Relaxed structures from a DFT study of Zn on Nb's site in Nb (Im-3m)

They can include metastable forms and reference structures, such as a clean host or a free molecule. Learned potentials proposed many of the starting structures, and made any amorphous part.

A periodic cell (Nb215Zn), relaxed in r2SCAN:
216
Lattice="-9.9131 9.9131 9.9131 9.9131 -9.9131 9.9131 9.9131 9.9131 -9.9131" pbc="T T T"
Nb 8.257 8.257 -8.257
Nb 6.599 6.599 -6.599
Nb 9.913 6.613 -6.613
Nb 6.613 9.913 -6.613
Nb 4.957 4.957 -4.957
Nb 8.263 4.958 -4.958
Nb 11.564 4.958 -4.958
Nb 4.958 8.263 -4.958
Nb 8.265 8.265 -4.975
Nb 4.958 11.564 -4.958
Nb 3.314 3.314 -3.314
Nb 6.608 3.302 -3.302
Nb 9.913 3.302 -3.302
Nb 13.219 3.302 -3.302
Nb 3.302 6.608 -3.302
Nb 6.611 6.611 -3.306
Nb 9.913 6.61 -3.308
Nb 3.302 9.913 -3.302
Nb 6.61 9.913 -3.308
Nb 3.302 13.219 -3.302
Nb 1.656 1.656 -1.656
Nb 8.256 1.653 -1.653
Nb 11.57 1.653 -1.653
Nb 4.955 4.955 -1.651
Nb 8.26 4.957 -1.653
Nb 11.566 4.957 -1.653
Nb 1.653 8.256 -1.653
Nb 4.957 8.26 -1.653
Nb 8.26 8.26 -1.657
Nb 1.653 11.57 -1.653
Nb 4.957 11.566 -1.653
Nb 4.938 1.648 -1.648
Nb 14.888 1.648 -1.648
Nb 1.648 4.938 -1.648
Nb 1.648 14.888 -1.648
Zn 0 0 0
Nb 3.278 0 0
Nb 6.617 0 0
Nb 9.913 0 0
Nb 13.209 0 0
Nb 16.548 0 0
Nb 0 3.278 0
Nb 3.3 3.3 0
Nb 6.605 3.303 0
Nb 9.913 3.305 0
Nb 13.221 3.303 0
Nb 0 6.617 0
Nb 3.303 6.605 0
Nb 6.611 6.611 0
Nb 9.913 6.608 0
Nb 0 9.913 0
Nb 3.305 9.913 0
Nb 6.608 9.913 0
Nb 0 13.209 0
Nb 3.303 13.221 0
Nb 0 16.548 0
Nb 4.938 -1.648 1.648
Nb 14.888 -1.648 1.648
Nb 4.938 1.648 1.648
Nb 14.888 1.648 1.648
Nb -1.648 4.938 1.648
Nb 1.648 4.938 1.648
Nb -1.648 14.888 1.648
Nb 1.648 14.888 1.648
Nb 1.656 -1.656 1.656
Nb 8.256 -1.653 1.653
Nb 11.57 -1.653 1.653
Nb -1.656 1.656 1.656
Nb 1.656 1.656 1.656
Nb 8.256 1.653 1.653
Nb 11.57 1.653 1.653
Nb 4.955 4.955 1.651
Nb 8.26 4.957 1.653
Nb 11.566 4.957 1.653
Nb -1.653 8.256 1.653
Nb 1.653 8.256 1.653
Nb 4.957 8.26 1.653
Nb 8.26 8.26 1.657
Nb -1.653 11.57 1.653
Nb 1.653 11.57 1.653
Nb 4.957 11.566 1.653
Nb 3.314 -3.314 3.314
Nb 6.608 -3.302 3.302
Nb 9.913 -3.302 3.302
Nb 13.219 -3.302 3.302
Nb 0 0 3.278
Nb 3.3 0 3.3
Nb 6.605 0 3.303
Nb 9.913 0 3.305
Nb 13.221 0 3.303
Nb -3.314 3.314 3.314
Nb 0 3.3 3.3
Nb 3.314 3.314 3.314
Nb 6.608 3.302 3.302
Nb 9.913 3.302 3.302
Nb 13.219 3.302 3.302
Nb -3.302 6.608 3.302
Nb 0 6.605 3.303
Nb 3.302 6.608 3.302
Nb 6.611 6.611 3.306
Nb 9.913 6.61 3.308
Nb -3.302 9.913 3.302
Nb 0 9.913 3.305
Nb 3.302 9.913 3.302
Nb 6.61 9.913 3.308
Nb -3.302 13.219 3.302
Nb 0 13.221 3.303
Nb 3.302 13.219 3.302
Nb 1.648 -1.648 4.938
Nb -1.648 1.648 4.938
Nb 1.648 1.648 4.938
Nb 4.957 -4.957 4.957
Nb 8.263 -4.958 4.958
Nb 11.564 -4.958 4.958
Nb 4.955 -1.651 4.955
Nb 8.26 -1.653 4.957
Nb 11.566 -1.653 4.957
Nb 4.955 1.651 4.955
Nb 8.26 1.653 4.957
Nb 11.566 1.653 4.957
Nb -4.957 4.957 4.957
Nb -1.651 4.955 4.955
Nb 1.651 4.955 4.955
Nb 4.957 4.957 4.957
Nb 8.263 4.958 4.958
Nb 11.564 4.958 4.958
Nb -4.958 8.263 4.958
Nb -1.653 8.26 4.957
Nb 1.653 8.26 4.957
Nb 4.958 8.263 4.958
Nb 8.265 8.265 4.975
Nb -4.958 11.564 4.958
Nb -1.653 11.566 4.957
Nb 1.653 11.566 4.957
Nb 4.958 11.564 4.958
Nb 6.599 -6.599 6.599
Nb 9.913 -6.613 6.613
Nb 3.302 -3.302 6.608
Nb 6.611 -3.306 6.611
Nb 9.913 -3.308 6.61
Nb 0 0 6.617
Nb 3.303 0 6.605
Nb 6.611 0 6.611
Nb 9.913 0 6.608
Nb -3.302 3.302 6.608
Nb 0 3.303 6.605
Nb 3.302 3.302 6.608
Nb 6.611 3.306 6.611
Nb 9.913 3.308 6.61
Nb -6.599 6.599 6.599
Nb -3.306 6.611 6.611
Nb 0 6.611 6.611
Nb 3.306 6.611 6.611
Nb 6.599 6.599 6.599
Nb 9.913 6.613 6.613
Nb -6.613 9.913 6.613
Nb -3.308 9.913 6.61
Nb 0 9.913 6.608
Nb 3.308 9.913 6.61
Nb 6.613 9.913 6.613
Nb 8.257 -8.257 8.257
Nb 4.958 -4.958 8.263
Nb 8.265 -4.975 8.265
Nb 1.653 -1.653 8.256
Nb 4.957 -1.653 8.26
Nb 8.26 -1.657 8.26
Nb -1.653 1.653 8.256
Nb 1.653 1.653 8.256
Nb 4.957 1.653 8.26
Nb 8.26 1.657 8.26
Nb -4.958 4.958 8.263
Nb -1.653 4.957 8.26
Nb 1.653 4.957 8.26
Nb 4.958 4.958 8.263
Nb 8.265 4.975 8.265
Nb -8.257 8.257 8.257
Nb -4.975 8.265 8.265
Nb -1.657 8.26 8.26
Nb 1.657 8.26 8.26
Nb 4.975 8.265 8.265
Nb 8.257 8.257 8.257
Nb 6.613 -6.613 9.913
Nb 3.302 -3.302 9.913
Nb 6.61 -3.308 9.913
Nb 0 0 9.913
Nb 3.305 0 9.913
Nb 6.608 0 9.913
Nb -3.302 3.302 9.913
Nb 0 3.305 9.913
Nb 3.302 3.302 9.913
Nb 6.61 3.308 9.913
Nb -6.613 6.613 9.913
Nb -3.308 6.61 9.913
Nb 0 6.608 9.913
Nb 3.308 6.61 9.913
Nb 6.613 6.613 9.913
Nb 4.958 -4.958 11.564
Nb 1.653 -1.653 11.57
Nb 4.957 -1.653 11.566
Nb -1.653 1.653 11.57
Nb 1.653 1.653 11.57
Nb 4.957 1.653 11.566
Nb -4.958 4.958 11.564
Nb -1.653 4.957 11.566
Nb 1.653 4.957 11.566
Nb 4.958 4.958 11.564
Nb 3.302 -3.302 13.219
Nb 0 0 13.209
Nb 3.303 0 13.221
Nb -3.302 3.302 13.219
Nb 0 3.303 13.221
Nb 3.302 3.302 13.219
Nb 1.648 -1.648 14.888
Nb -1.648 1.648 14.888
Nb 1.648 1.648 14.888
Nb 0 0 16.548
